Relaxed structures from a DFT study of Ru substituting for Ir at the Σ3 (112)[1-10] symmetric tilt grain boundary in CsCl-type IrAl

They can include metastable forms and reference structures, such as a clean host or a free molecule. Learned potentials proposed many of the starting structures, and made any amorphous part.

A periodic cell (Al80Ir79Ru), relaxed in r2SCAN with the first 24 atoms held:
160
Lattice="8.4672 5.1851 0 -8.4672 5.1851 0 0 0 24.7844" pbc="T T T"
Ir -2.117 1.778 0
Ir 2.117 1.778 0
Al -6.35 4.373 0
Al -2.117 4.373 0
Al 2.117 4.373 0
Al 6.35 4.373 0
Ir -2.117 6.963 0
Ir 2.117 6.963 0
Al 0 0.901 1.334
Al -4.234 6.087 1.334
Al 0 6.087 1.334
Al 4.234 6.087 1.334
Ir -4.233 3.48 1.367
Ir 0 3.48 1.367
Ir 4.233 3.48 1.367
Ir 0 8.665 1.367
Al 0 0.901 23.45
Ir -4.233 3.48 23.418
Ir 0 3.48 23.418
Ir 4.233 3.48 23.418
Al -4.234 6.087 23.45
Al 0 6.087 23.45
Al 4.234 6.087 23.45
Ir 0 8.665 23.418
Al -2.116 2.601 2.495
Al 2.117 2.6 2.495
Ir -6.351 5.2 2.524
Ir -2.117 5.201 2.523
Ir 2.117 5.2 2.524
Ir 6.35 5.2 2.525
Al -2.117 7.787 2.498
Al 2.117 7.785 2.495
Al -4.234 4.331 3.746
Al 0 4.331 3.746
Al 4.234 4.33 3.749
Al -0.002 9.515 3.749
Ir -0.001 1.734 3.776
Ir -4.235 6.919 3.778
Ir 0.001 6.919 3.778
Ir 4.234 6.919 3.776
Ir -2.117 3.462 4.974
Ir 2.115 3.457 4.977
Al -6.352 6.047 4.969
Al -2.117 6.05 4.968
Al 2.119 6.047 4.969
Al 6.351 6.048 4.97
Ir -2.117 8.644 4.984
Ir 2.119 8.642 4.977
Al -0.002 2.588 6.198
Ir -4.235 5.182 6.196
Ir 0.002 5.182 6.196
Ir 4.234 5.18 6.195
Al -4.236 7.774 6.2
Al 0.003 7.774 6.2
Al 4.237 7.773 6.198
Ir 0.001 10.365 6.195
Ir -2.115 1.727 7.408
Ir 2.109 1.716 7.415
Al -6.351 4.315 7.428
Al -2.116 4.316 7.427
Al 2.119 4.315 7.428
Ir -2.115 6.904 7.412
Ir 2.127 6.901 7.415
Al 6.351 4.325 7.453
Ir 4.227 3.44 8.613
Ir -4.233 3.45 8.616
Ir 0.003 3.45 8.616
Al -4.234 6.038 8.647
Al 0.003 6.038 8.647
Ir 0.009 8.625 8.613
Al -0.021 0.844 8.66
Al 4.258 6.029 8.661
Al -2.116 2.561 9.898
Al 2.12 2.586 9.896
Ir -6.349 5.172 9.869
Ir -2.115 5.17 9.867
Ir 2.119 5.172 9.869
Ru 6.352 5.173 9.873
Al -2.116 7.79 9.894
Al 2.116 7.771 9.896
Ir 0.012 1.718 11.034
Al 4.254 4.296 11.045
Ir -4.232 6.89 11.028
Ir 0.001 6.89 11.028
Ir 4.224 6.904 11.035
Al -0.02 9.481 11.045
Al -4.234 4.289 11.055
Al 0.001 4.289 11.055
Ir -2.122 3.41 12.395
Ir 2.12 3.41 12.393
Al -6.347 6 12.389
Al -2.115 5.997 12.388
Al 2.116 6 12.389
Al 6.352 5.991 12.363
Ir -2.121 8.586 12.397
Ir 2.103 8.595 12.393
Al -4.234 4.287 13.723
Al 0.002 4.287 13.723
Al 4.239 4.288 13.718
Al -0.004 9.473 13.718
Ir 0.001 1.71 13.756
Ir -4.229 6.894 13.759
Ir -0.001 6.894 13.759
Ir 4.237 6.894 13.756
Al -2.115 2.587 14.883
Al 2.119 2.587 14.882
Ir -6.35 5.172 14.914
Ir -2.115 5.171 14.917
Ir 2.12 5.173 14.914
Ir 6.352 5.175 14.914
Al -2.115 7.772 14.889
Al 2.119 7.772 14.882
Al 0.002 0.856 16.135
Al -4.232 6.04 16.136
Al 0.003 6.041 16.136
Al 4.236 6.041 16.136
Ir -4.232 3.452 16.168
Ir 0.002 3.452 16.168
Ir 4.235 3.452 16.168
Ir 0.002 8.637 16.168
Ir -2.115 1.726 17.369
Ir 2.118 1.726 17.368
Al -6.349 4.322 17.356
Al -2.115 4.322 17.357
Al 2.118 4.323 17.356
Al 6.352 4.323 17.356
Ir -2.115 6.911 17.369
Ir 2.118 6.911 17.368
Ir 0.001 0.002 18.587
Al -4.233 2.594 18.587
Al 0.001 2.594 18.587
Al 4.235 2.594 18.587
Ir -4.233 5.187 18.587
Ir 0.001 5.187 18.587
Ir 4.234 5.187 18.587
Al 0.001 7.779 18.587
Ir -2.116 3.463 19.806
Ir 2.117 3.462 19.805
Al -6.35 6.051 19.817
Al -2.116 6.051 19.818
Al 2.117 6.051 19.817
Al 6.351 6.051 19.817
Ir -2.116 8.648 19.805
Ir 2.117 8.647 19.805
Ir 0 1.736 21.006
Al -4.234 4.332 21.038
Al 0 4.332 21.038
Al 4.233 4.332 21.038
Ir -4.233 6.921 21.006
Ir 0.001 6.921 21.006
Ir 4.234 6.921 21.006
Al 0 9.517 21.038
Al -2.116 2.602 22.29
Al 2.117 2.602 22.29
Ir -6.35 5.202 22.26
Ir -2.116 5.202 22.26
Ir 2.117 5.202 22.26
Ir 6.351 5.202 22.26
Al -2.117 7.787 22.29
Al 2.117 7.787 22.29

A periodic cell (Al80Ir79Ru), relaxed in r2SCAN with the first 24 atoms held:
160
Lattice="8.4672 5.1851 0 -8.4672 5.1851 0 0 0 24.7844" pbc="T T T"
Ir -2.117 1.778 0
Ir 2.117 1.778 0
Al -6.35 4.373 0
Al -2.117 4.373 0
Al 2.117 4.373 0
Al 6.35 4.373 0
Ir -2.117 6.963 0
Ir 2.117 6.963 0
Al 0 0.901 1.334
Al -4.234 6.087 1.334
Al 0 6.087 1.334
Al 4.234 6.087 1.334
Ir -4.233 3.48 1.367
Ir 0 3.48 1.367
Ir 4.233 3.48 1.367
Ir 0 8.665 1.367
Al 0 0.901 23.45
Ir -4.233 3.48 23.418
Ir 0 3.48 23.418
Ir 4.233 3.48 23.418
Al -4.234 6.087 23.45
Al 0 6.087 23.45
Al 4.234 6.087 23.45
Ir 0 8.665 23.418
Al -2.117 2.601 2.494
Al 2.117 2.601 2.495
Ir -6.351 5.201 2.524
Ir -2.117 5.201 2.525
Ir 2.116 5.201 2.524
Ir 6.35 5.201 2.524
Al -2.117 7.786 2.495
Al 2.117 7.786 2.495
Al -4.234 4.332 3.747
Al 0 4.332 3.747
Al 4.233 4.331 3.747
Al -0.001 9.516 3.747
Ir 0 1.735 3.778
Ir -4.234 6.92 3.778
Ir 0 6.92 3.778
Ir 4.233 6.92 3.778
Ir -2.117 3.461 4.979
Ir 2.117 3.461 4.979
Al -6.35 6.05 4.968
Al 2.117 6.05 4.968
Al 6.351 6.05 4.968
Al -2.117 6.05 4.969
Ir -2.117 8.646 4.979
Ir 2.117 8.646 4.979
Ir 0 -0.001 6.197
Al -4.233 2.592 6.198
Al 0.001 2.592 6.198
Ir -4.233 5.185 6.198
Ir 0.001 5.185 6.198
Ir 4.235 5.184 6.197
Al -4.233 7.777 6.199
Al 0 7.777 6.199
Ir -2.115 1.723 7.415
Ir 2.117 1.723 7.415
Al -6.35 4.319 7.429
Al -2.116 4.319 7.428
Al 2.119 4.319 7.429
Al 6.351 4.32 7.431
Ir -2.115 6.909 7.418
Ir 2.119 6.908 7.415
Ir -4.234 3.448 8.615
Ir 0.003 3.448 8.615
Ir 4.233 3.447 8.615
Ir 0.003 8.633 8.615
Al 0 0.852 8.651
Al -4.234 6.037 8.65
Al 0.004 6.036 8.65
Al 4.237 6.037 8.651
Al -2.115 2.584 9.901
Al 2.12 2.582 9.903
Ir -6.354 5.167 9.872
Ir -2.115 5.166 9.864
Ir 2.124 5.167 9.872
Ir 6.352 5.174 9.872
Al -2.116 7.776 9.91
Al 2.116 7.767 9.902
Ir 0.003 1.71 11.028
Ir -4.23 6.89 11.025
Ir -0.001 6.89 11.025
Ir 4.234 6.896 11.028
Al -4.232 4.288 11.06
Al -0.001 4.288 11.06
Al 4.244 4.28 11.07
Al -0.01 9.465 11.07
Ir -2.122 3.403 12.392
Ir 2.098 3.403 12.393
Al -6.342 5.996 12.393
Al -2.116 6.008 12.393
Al 2.112 5.996 12.393
Al 6.352 5.971 12.393
Ru -2.121 8.572 12.392
Ir 2.126 8.589 12.393
Al -4.232 4.287 13.727
Al 0 4.287 13.727
Al 4.245 4.279 13.717
Al -0.009 9.464 13.717
Ir 0.003 1.71 13.757
Ir -4.229 6.89 13.761
Ir 0 6.89 13.761
Ir 4.235 6.895 13.757
Al -2.115 2.584 14.885
Al 2.12 2.582 14.883
Ir -6.354 5.167 14.914
Ir -2.115 5.166 14.921
Ir 2.124 5.167 14.913
Ir 6.352 5.174 14.914
Al -2.115 7.776 14.876
Al 2.117 7.767 14.883
Al 0 0.852 16.135
Al -4.234 6.037 16.136
Al 0.004 6.037 16.135
Al 4.237 6.037 16.135
Ir -4.234 3.448 16.171
Ir 0.003 3.448 16.171
Ir 4.233 3.447 16.171
Ir 0.003 8.633 16.171
Ir -2.115 1.723 17.37
Ir 2.118 1.722 17.37
Al -6.35 4.319 17.356
Al -2.115 4.319 17.358
Al 2.119 4.319 17.356
Al 6.352 4.32 17.354
Ir -2.115 6.909 17.367
Ir 2.119 6.907 17.37
Al -4.233 2.592 18.588
Al 0.001 2.592 18.588
Ir -8.467 5.184 18.588
Ir -4.233 5.185 18.588
Ir 0.001 5.185 18.588
Ir 4.235 5.184 18.588
Al -4.232 7.777 18.587
Al 0.001 7.777 18.587
Ir -2.116 3.461 19.806
Ir 2.117 3.461 19.806
Al -6.35 6.049 19.817
Al -2.116 6.05 19.816
Al 2.118 6.049 19.817
Al 6.351 6.05 19.817
Ir -2.116 8.646 19.806
Ir 2.117 8.646 19.806
Ir 0 1.735 21.007
Al -4.234 4.331 21.038
Al 0 4.331 21.038
Al 4.233 4.331 21.038
Ir -4.233 6.92 21.007
Ir 0 6.92 21.007
Ir 4.234 6.92 21.007
Al 0 9.516 21.038
Al -2.116 2.601 22.29
Al 2.117 2.601 22.29
Ir -6.35 5.201 22.26
Ir -2.116 5.201 22.26
Ir 2.117 5.201 22.26
Ir 6.351 5.201 22.26
Al -2.117 7.786 22.29
Al 2.117 7.786 22.29

A periodic cell (Al80Ir79Ru), relaxed in r2SCAN with the first 24 atoms held:
160
Lattice="8.4672 5.1851 0 -8.4672 5.1851 0 0 0 24.7844" pbc="T T T"
Ir -2.117 1.778 0
Ir 2.117 1.778 0
Al -6.35 4.373 0
Al -2.117 4.373 0
Al 2.117 4.373 0
Al 6.35 4.373 0
Ir -2.117 6.963 0
Ir 2.117 6.963 0
Al 0 0.901 1.334
Al -4.234 6.087 1.334
Al 0 6.087 1.334
Al 4.234 6.087 1.334
Ir -4.233 3.48 1.367
Ir 0 3.48 1.367
Ir 4.233 3.48 1.367
Ir 0 8.665 1.367
Al 0 0.901 23.45
Ir -4.233 3.48 23.418
Ir 0 3.48 23.418
Ir 4.233 3.48 23.418
Al -4.234 6.087 23.45
Al 0 6.087 23.45
Al 4.234 6.087 23.45
Ir 0 8.665 23.418
Al -2.116 2.601 2.495
Al 2.117 2.6 2.495
Ir -6.351 5.2 2.525
Ir -2.118 5.2 2.525
Ir 2.116 5.201 2.523
Ir 6.35 5.201 2.523
Al -2.117 7.785 2.495
Al 2.117 7.786 2.495
Al -4.234 4.331 3.749
Al 0 4.33 3.747
Al 4.233 4.331 3.746
Al -0.001 9.515 3.747
Ir 0 1.733 3.778
Ir -4.234 6.919 3.779
Ir -0.001 6.918 3.778
Ir 4.233 6.92 3.777
Ir -2.116 3.459 4.979
Ir 2.117 3.459 4.977
Al -6.349 6.047 4.97
Al -2.118 6.047 4.97
Al 2.117 6.048 4.967
Al 6.35 6.048 4.967
Ir -2.118 8.644 4.977
Ir 2.116 8.644 4.979
Al 0.003 2.588 6.199
Ir -4.233 5.183 6.203
Ir 0.002 5.18 6.197
Ir 4.234 5.184 6.194
Al -4.233 7.774 6.2
Al -0.002 7.774 6.199
Al 4.234 7.776 6.197
Ir -0.001 10.365 6.197
Ir -2.114 1.72 7.414
Ir 2.118 1.719 7.414
Al -6.352 4.316 7.431
Al -2.113 4.316 7.431
Al 2.12 4.315 7.429
Al 6.349 4.315 7.429
Ir -2.115 6.904 7.414
Ir 2.117 6.905 7.414
Al 0.003 0.847 8.649
Ir -4.232 3.442 8.614
Ir 0.008 3.441 8.618
Ir 4.235 3.446 8.613
Al 0 6.032 8.649
Al 4.235 6.034 8.648
Ir -0.005 8.626 8.618
Al -4.232 6.041 8.675
Al -2.114 2.582 9.898
Al 2.138 2.572 9.912
Ir -6.354 5.162 9.868
Ir -2.109 5.162 9.868
Ir 2.118 5.169 9.869
Ir 6.353 5.17 9.869
Al -2.135 7.758 9.912
Al 2.117 7.767 9.898
Ir 0 1.703 11.028
Ru -4.232 6.892 11.049
Ir 0.003 6.888 11.028
Ir 4.235 6.893 11.025
Al -4.233 4.303 11.05
Al 0.003 4.28 11.059
Al 4.234 4.27 11.053
Al -0.002 9.465 11.059
Ir -2.121 3.4 12.392
Ir 2.11 3.407 12.403
Al -6.336 6 12.38
Al -2.128 5.999 12.38
Al 2.118 5.995 12.39
Al 6.352 5.995 12.39
Ir -2.119 8.592 12.402
Ir 2.111 8.585 12.393
Al -4.233 4.292 13.713
Al -0.005 4.291 13.725
Al 4.235 4.282 13.719
Al 0.007 9.476 13.725
Ir 0.005 1.711 13.759
Ir -4.231 6.888 13.754
Ir -0.001 6.896 13.759
Ir 4.236 6.893 13.757
Al -2.115 2.587 14.884
Al 2.121 2.588 14.884
Ir -6.346 5.173 14.915
Ir -2.117 5.173 14.915
Ir 2.117 5.173 14.915
Ir 6.354 5.173 14.915
Al -2.118 7.773 14.884
Al 2.119 7.772 14.884
Al 0.002 0.856 16.136
Al -4.232 6.042 16.137
Al 0.002 6.041 16.136
Al 4.236 6.041 16.135
Ir -4.232 3.452 16.166
Ir 0.001 3.452 16.169
Ir 4.235 3.453 16.168
Ir 0.002 8.637 16.169
Ir -2.115 1.726 17.368
Ir 2.118 1.726 17.369
Al -6.349 4.322 17.356
Al -2.116 4.323 17.356
Al 2.118 4.323 17.357
Al 6.351 4.323 17.357
Ir -2.114 6.912 17.369
Ir 2.118 6.911 17.368
Ir 0.001 0.002 18.587
Al -4.233 2.595 18.586
Al 0.001 2.594 18.587
Al 4.234 2.595 18.587
Ir -4.233 5.188 18.587
Ir 0.001 5.187 18.587
Ir 4.235 5.188 18.587
Al 0.001 7.779 18.587
Ir -2.116 3.463 19.805
Ir 2.117 3.463 19.806
Al -6.35 6.051 19.817
Al -2.116 6.052 19.817
Al 2.118 6.052 19.817
Al 6.351 6.052 19.817
Ir -2.116 8.648 19.806
Ir 2.117 8.648 19.805
Ir 0 1.736 21.006
Al -4.234 4.332 21.038
Al 0 4.332 21.038
Al 4.233 4.333 21.038
Ir -4.233 6.921 21.006
Ir 0 6.921 21.006
Ir 4.234 6.922 21.006
Al 0 9.517 21.038
Al -2.116 2.602 22.29
Al 2.117 2.602 22.29
Ir -6.35 5.202 22.26
Ir -2.117 5.202 22.26
Ir 2.117 5.202 22.26
Ir 6.351 5.202 22.26
Al -2.117 7.787 22.29
Al 2.117 7.787 22.29

A slab (Al80Ir79Ru), relaxed in r2SCAN with the first 24 atoms held:
160
Lattice="8.4672 5.1851 0 -8.4672 5.1851 0 0 0 36.31" pbc="T T F"
Al -0.002 0.932 17.431
Ir -4.236 3.514 17.407
Ir -0.002 3.514 17.407
Ir 4.231 3.514 17.407
Al -4.236 6.117 17.431
Al -0.002 6.117 17.431
Al 4.231 6.117 17.431
Ir -0.002 8.699 17.407
Ir -2.119 1.817 18.763
Ir 2.114 1.817 18.763
Al -6.353 4.407 18.77
Al -2.119 4.407 18.77
Al 2.114 4.407 18.77
Al 6.348 4.407 18.77
Ir -2.119 7.002 18.763
Ir 2.114 7.002 18.763
Al -0.002 0.924 20.101
Ir -4.236 3.503 20.126
Ir -0.002 3.503 20.126
Ir 4.231 3.503 20.126
Al -4.236 6.109 20.101
Al -0.002 6.109 20.101
Al 4.231 6.109 20.101
Ir -0.002 8.688 20.126
Al -6.352 5.968 6.533
Al -2.119 5.979 6.503
Al 2.116 5.961 6.507
Al 6.351 5.98 6.503
Ir 2.114 8.55 6.633
Ir -2.148 3.389 6.654
Ir 2.114 3.376 6.659
Ir -2.092 8.574 6.655
Al -0.013 4.305 7.511
Al 4.238 4.305 7.51
Al -4.264 4.313 7.553
Al 0.023 9.499 7.551
Ir -0.016 1.683 7.67
Ir 0.001 6.847 7.673
Ir 4.229 6.846 7.673
Ir -4.22 6.867 7.669
Al -2.123 2.582 8.926
Al 2.113 2.558 8.927
Al -2.119 7.767 8.927
Al 2.113 7.786 8.921
Ru -6.356 5.176 8.959
Ir -2.121 5.181 8.966
Ir 2.112 5.175 8.967
Ir 6.344 5.18 8.966
Al 0.015 0.872 10.06
Al -4.258 6.057 10.06
Al -0.004 6.066 10.072
Al 4.228 6.066 10.072
Ir -4.231 3.47 10.16
Ir -0.006 3.48 10.156
Ir 4.229 3.479 10.156
Ir -0.013 8.655 10.16
Al -6.354 4.345 11.324
Al -2.122 4.332 11.349
Al 6.347 4.332 11.349
Ir -2.114 1.736 11.374
Ir 2.112 1.748 11.381
Al 2.113 4.334 11.35
Ir -2.13 6.921 11.374
Ir 2.112 6.924 11.373
Ir -0.005 0.029 12.589
Al -4.235 2.619 12.553
Al -0.001 2.619 12.553
Al 4.227 2.619 12.553
Ir -4.239 5.214 12.589
Ir -0.006 5.216 12.588
Ir 4.23 5.216 12.588
Al -0.007 7.804 12.552
Ir -2.119 3.487 13.8
Ir 2.113 3.492 13.804
Al -6.354 6.078 13.799
Al -2.123 6.077 13.801
Al 2.113 6.08 13.801
Al 6.348 6.077 13.801
Ir -2.123 8.672 13.8
Ir 2.112 8.674 13.793
Ir -0.003 1.771 15.001
Al -4.238 4.363 15.015
Al -0.003 4.364 15.018
Al 4.23 4.364 15.018
Ir -4.238 6.956 15.001
Ir -0.005 6.956 14.999
Ir 4.231 6.956 14.999
Al -0.003 9.548 15.015
Ir -6.353 5.231 16.248
Ir -2.12 5.231 16.248
Ir 2.114 5.233 16.25
Ir 6.348 5.231 16.249
Al -2.119 2.633 16.271
Al 2.114 2.634 16.271
Al -2.12 7.818 16.271
Al 2.114 7.82 16.267
Al -2.119 2.627 21.269
Al 2.114 2.627 21.269
Ir -6.353 5.228 21.279
Ir -2.12 5.228 21.279
Ir 2.114 5.228 21.279
Ir 6.348 5.228 21.279
Al -2.119 7.812 21.269
Al 2.114 7.812 21.269
Ir -0.004 1.754 22.534
Al -4.237 4.35 22.512
Al -0.004 4.35 22.512
Al 4.23 4.35 22.512
Ir -4.237 6.939 22.534
Ir -0.004 6.939 22.534
Ir 4.23 6.939 22.534
Al -0.004 9.535 22.512
Ir -2.121 3.487 23.723
Ir 2.112 3.487 23.723
Al -6.354 6.069 23.748
Al -2.12 6.069 23.748
Al 2.113 6.069 23.748
Al 6.347 6.069 23.748
Ir -2.121 8.672 23.723
Ir 2.112 8.672 23.723
Ir -4.238 5.186 24.945
Ir -0.004 5.186 24.945
Ir 4.229 5.186 24.945
Ir 8.463 5.186 24.945
Al -4.237 2.6 24.966
Al -0.004 2.599 24.966
Al 4.23 2.6 24.966
Al -0.004 7.785 24.966
Ir -2.121 1.741 26.158
Ir 2.112 1.741 26.158
Al -6.354 4.329 26.241
Al -2.12 4.329 26.241
Al 2.113 4.329 26.241
Al 6.347 4.329 26.241
Ir -2.121 6.926 26.158
Ir 2.113 6.926 26.158
Al -0.003 0.839 27.389
Ir -4.237 3.436 27.351
Ir -0.004 3.436 27.351
Ir 4.23 3.436 27.351
Al -4.236 6.024 27.389
Al -0.003 6.024 27.389
Al 4.231 6.024 27.389
Ir -0.004 8.621 27.351
Ir -6.35 5.107 28.64
Ir -2.117 5.107 28.64
Ir 2.117 5.107 28.64
Ir 6.351 5.107 28.64
Al -2.119 2.563 28.804
Al 2.114 2.563 28.804
Al -2.119 7.748 28.804
Al 2.114 7.748 28.804
Ir -0.001 1.633 29.661
Ir -4.234 6.818 29.661
Ir -0.001 6.818 29.661
Ir 4.233 6.818 29.661
Al -4.233 4.228 29.812
Al 0.001 4.229 29.812
Al 4.234 4.228 29.812
Al 0.001 9.414 29.812

A slab (Al80Ir79Ru), relaxed in r2SCAN with the first 24 atoms held:
160
Lattice="8.4672 5.1851 0 -8.4672 5.1851 0 0 0 36.31" pbc="T T F"
Al -0.002 0.932 17.431
Ir -4.236 3.514 17.407
Ir -0.002 3.514 17.407
Ir 4.231 3.514 17.407
Al -4.236 6.117 17.431
Al -0.002 6.117 17.431
Al 4.231 6.117 17.431
Ir -0.002 8.699 17.407
Ir -2.119 1.817 18.763
Ir 2.114 1.817 18.763
Al -6.353 4.407 18.77
Al -2.119 4.407 18.77
Al 2.114 4.407 18.77
Al 6.348 4.407 18.77
Ir -2.119 7.002 18.763
Ir 2.114 7.002 18.763
Al -0.002 0.924 20.101
Ir -4.236 3.503 20.126
Ir -0.002 3.503 20.126
Ir 4.231 3.503 20.126
Al -4.236 6.109 20.101
Al -0.002 6.109 20.101
Al 4.231 6.109 20.101
Ir -0.002 8.688 20.126
Al -6.35 5.966 6.5
Al -2.117 5.966 6.5
Al 2.117 5.966 6.5
Al 6.351 5.966 6.5
Ir -2.118 3.37 6.654
Ir 2.115 3.37 6.653
Ir -2.118 8.555 6.653
Ir 2.116 8.555 6.653
Al -4.236 4.299 7.506
Al -0.003 4.299 7.506
Al 4.231 4.299 7.506
Al -0.003 9.484 7.506
Ir 0 1.658 7.676
Ir -4.234 6.843 7.676
Ir 0 6.843 7.676
Ir 4.233 6.843 7.676
Al -2.12 2.575 8.924
Al 2.114 2.575 8.924
Al -2.12 7.76 8.924
Al 2.114 7.76 8.924
Ir -6.354 5.171 8.964
Ir -2.121 5.171 8.964
Ir 2.113 5.171 8.964
Ir 6.346 5.171 8.964
Al -0.004 0.876 10.071
Al -4.237 6.061 10.071
Al -0.004 6.061 10.071
Al 4.23 6.061 10.071
Ir -4.238 3.475 10.156
Ir -0.004 3.475 10.156
Ir 4.229 3.475 10.156
Ir -0.004 8.66 10.156
Al -6.354 4.333 11.35
Al -2.12 4.333 11.35
Al 2.113 4.333 11.35
Al 6.347 4.333 11.35
Ir -2.121 1.738 11.372
Ir 2.112 1.738 11.372
Ir -2.121 6.923 11.372
Ir 2.112 6.923 11.372
Ir -0.004 0.031 12.587
Al -4.237 2.62 12.553
Al -0.004 2.62 12.553
Al 4.23 2.62 12.553
Ir -4.238 5.216 12.587
Ir -0.004 5.216 12.587
Ir 4.229 5.216 12.587
Al -0.004 7.805 12.553
Ir -2.121 3.487 13.798
Ir 2.113 3.487 13.798
Al -6.354 6.077 13.803
Al -2.12 6.077 13.803
Al 2.113 6.077 13.803
Al 6.347 6.077 13.803
Ir -2.121 8.672 13.798
Ir 2.113 8.672 13.798
Ir -0.003 1.771 14.999
Al -4.237 4.363 15.018
Al -0.003 4.363 15.018
Al 4.23 4.363 15.018
Ir -4.237 6.956 14.999
Ir -0.003 6.956 14.999
Ir 4.23 6.956 14.999
Al -0.003 9.548 15.018
Ir -6.353 5.231 16.248
Ir -2.12 5.231 16.248
Ir 2.114 5.231 16.248
Ir 6.347 5.231 16.248
Al -2.119 2.633 16.272
Al 2.114 2.633 16.272
Al -2.119 7.818 16.272
Al 2.114 7.818 16.272
Al -2.12 2.626 21.269
Al 2.114 2.627 21.268
Ir -6.354 5.228 21.278
Ir -2.12 5.226 21.28
Ir 2.114 5.228 21.278
Ir 6.348 5.228 21.278
Al -2.12 7.813 21.27
Al 2.115 7.812 21.268
Ir -0.005 1.756 22.533
Al -4.237 4.35 22.511
Al -0.004 4.351 22.511
Al 4.231 4.351 22.512
Ir -4.238 6.94 22.533
Ir -0.003 6.94 22.533
Ir 4.231 6.941 22.533
Al -0.005 9.536 22.513
Ir -2.121 3.486 23.728
Ir 2.11 3.487 23.721
Al -6.355 6.07 23.746
Al -2.12 6.072 23.744
Al 2.115 6.07 23.746
Ir -2.122 8.674 23.724
Ir 2.114 8.672 23.722
Al 6.347 6.07 23.75
Ir -0.004 0.004 24.94
Ir -4.238 5.189 24.942
Ir -0.005 5.189 24.941
Ir 4.229 5.19 24.94
Al -4.235 2.6 24.969
Al -0.006 2.6 24.969
Al 4.227 2.604 24.965
Al -0.001 7.788 24.965
Ir -2.121 6.929 26.149
Ir -2.121 1.738 26.164
Ir 2.107 1.74 26.155
Al -6.354 4.331 26.235
Al -2.121 4.328 26.239
Al 2.112 4.331 26.235
Ir 2.118 6.925 26.155
Al 6.346 4.335 26.257
Ir 4.223 3.443 27.345
Ir 0.002 8.628 27.344
Al -0.015 0.838 27.398
Ir -4.24 3.445 27.352
Ir -0.002 3.445 27.352
Al -4.235 6.032 27.382
Al -0.005 6.032 27.381
Al 4.242 6.024 27.398
Ir -6.341 5.121 28.636
Ir -2.118 5.12 28.632
Ir 2.106 5.12 28.636
Ru 6.35 5.141 28.642
Al -2.12 2.57 28.815
Al 2.12 2.573 28.774
Al -2.121 7.771 28.751
Al 2.107 7.758 28.775
Ir 0.015 1.65 29.668
Ir -4.231 6.834 29.653
Ir -0.008 6.834 29.652
Ir 4.214 6.836 29.669
Al -4.224 4.246 29.813
Al -0.01 4.247 29.814
Al 4.224 4.25 29.802
Al 0.009 9.434 29.801
